Relaxed structures: P63/mmc MoSe2(0001) on R-3c Al2O3(0001)

9 cells of MoSe2(0001) on 4 of Al2O3(0001), with [2-1-10] along [1-210]; the film is strained by −4.3% and −4.3% in the plane and +2.7% along its normal. The learned potential PET-MAD placed the film on the substrate, for up to three pairs of terminations. DFT then relaxed up to 6 Å on each side of the interface, with the rest of the substrate held and the rest of the film rigid, and the same atoms of each slab alone.

The strained slab of P63/mmc MoSe2(0001) alone (36 Mo and 72 Se atoms), relaxed in r2SCAN+rVV10:
108
Lattice="9.4981 0 0 -4.7491 8.2256 0 0 0 38.4" pbc="T T F"
Se -0.86 2.337 7.403
Se 2.306 2.337 7.403
Se 5.472 2.337 7.403
Se -2.443 5.078 7.402
Se 0.723 5.078 7.403
Se 3.889 5.078 7.403
Se -4.026 7.82 7.403
Se -0.86 7.82 7.403
Se 2.306 7.82 7.402
Mo 0.724 1.423 9.11
Mo 3.89 1.423 9.11
Mo 7.056 1.422 9.11
Mo -0.86 4.164 9.11
Mo 2.307 4.164 9.11
Mo 5.473 4.164 9.11
Mo -2.443 6.906 9.11
Mo 0.724 6.906 9.11
Mo 3.89 6.906 9.11
Se -0.86 2.337 10.819
Se 2.306 2.337 10.819
Se 5.472 2.337 10.819
Se -2.443 5.079 10.819
Se 0.723 5.079 10.819
Se 3.889 5.079 10.818
Se -4.026 7.82 10.819
Se -0.86 7.82 10.818
Se 2.306 7.82 10.819
Se 0.718 1.42 14.125
Se 3.884 1.42 14.125
Se 7.05 1.42 14.125
Se -0.865 4.162 14.125
Se 2.301 4.162 14.125
Se 5.467 4.162 14.125
Se -2.448 6.904 14.125
Se 0.718 6.904 14.125
Se 3.884 6.904 14.125
Mo -0.865 2.334 15.833
Mo 2.301 2.334 15.833
Mo 5.467 2.334 15.833
Mo -2.448 5.076 15.833
Mo 0.718 5.076 15.833
Mo 3.884 5.076 15.833
Mo -4.031 7.818 15.833
Mo -0.865 7.818 15.833
Mo 2.301 7.818 15.833
Se 0.719 1.421 17.541
Se 3.885 1.421 17.541
Se 7.051 1.421 17.541
Se -0.864 4.162 17.541
Se 2.302 4.162 17.541
Se 5.468 4.162 17.541
Se -2.447 6.904 17.541
Se 0.719 6.904 17.541
Se 3.885 6.904 17.541
Se -0.862 2.338 20.862
Se 2.304 2.338 20.862
Se 5.47 2.338 20.862
Se -2.445 5.08 20.862
Se 0.721 5.08 20.862
Se 3.887 5.08 20.862
Se -4.028 7.821 20.862
Se -0.862 7.821 20.862
Se 2.304 7.821 20.862
Mo 0.721 1.424 22.57
Mo 3.887 1.424 22.57
Mo 7.053 1.424 22.57
Mo -0.862 4.166 22.57
Mo 2.304 4.166 22.57
Mo 5.47 4.166 22.57
Mo -2.445 6.908 22.57
Mo 0.721 6.908 22.57
Mo 3.887 6.908 22.57
Se -0.861 2.338 24.277
Se 2.305 2.338 24.277
Se 5.471 2.338 24.277
Se -2.444 5.08 24.277
Se 0.722 5.08 24.277
Se 3.888 5.08 24.277
Se -4.027 7.822 24.277
Se -0.861 7.822 24.277
Se 2.305 7.822 24.277
Se 0.723 1.421 27.596
Se 3.889 1.421 27.596
Se 7.055 1.421 27.596
Se -0.86 4.163 27.596
Se 2.306 4.163 27.596
Se 5.472 4.163 27.596
Se -2.443 6.905 27.596
Se 0.723 6.905 27.596
Se 3.889 6.905 27.596
Mo -0.86 2.336 29.296
Mo 2.306 2.336 29.296
Mo 5.472 2.336 29.296
Mo -2.443 5.077 29.296
Mo 0.723 5.077 29.296
Mo 3.889 5.077 29.296
Mo -4.026 7.819 29.296
Mo -0.86 7.819 29.296
Mo 2.306 7.819 29.296
Se 0.725 1.422 31.003
Se 3.891 1.422 31.003
Se 7.057 1.422 31.003
Se -0.858 4.164 31.003
Se 2.308 4.164 31.003
Se 5.474 4.164 31.003
Se -2.441 6.906 31.003
Se 0.725 6.906 31.003
Se 3.891 6.906 31.003
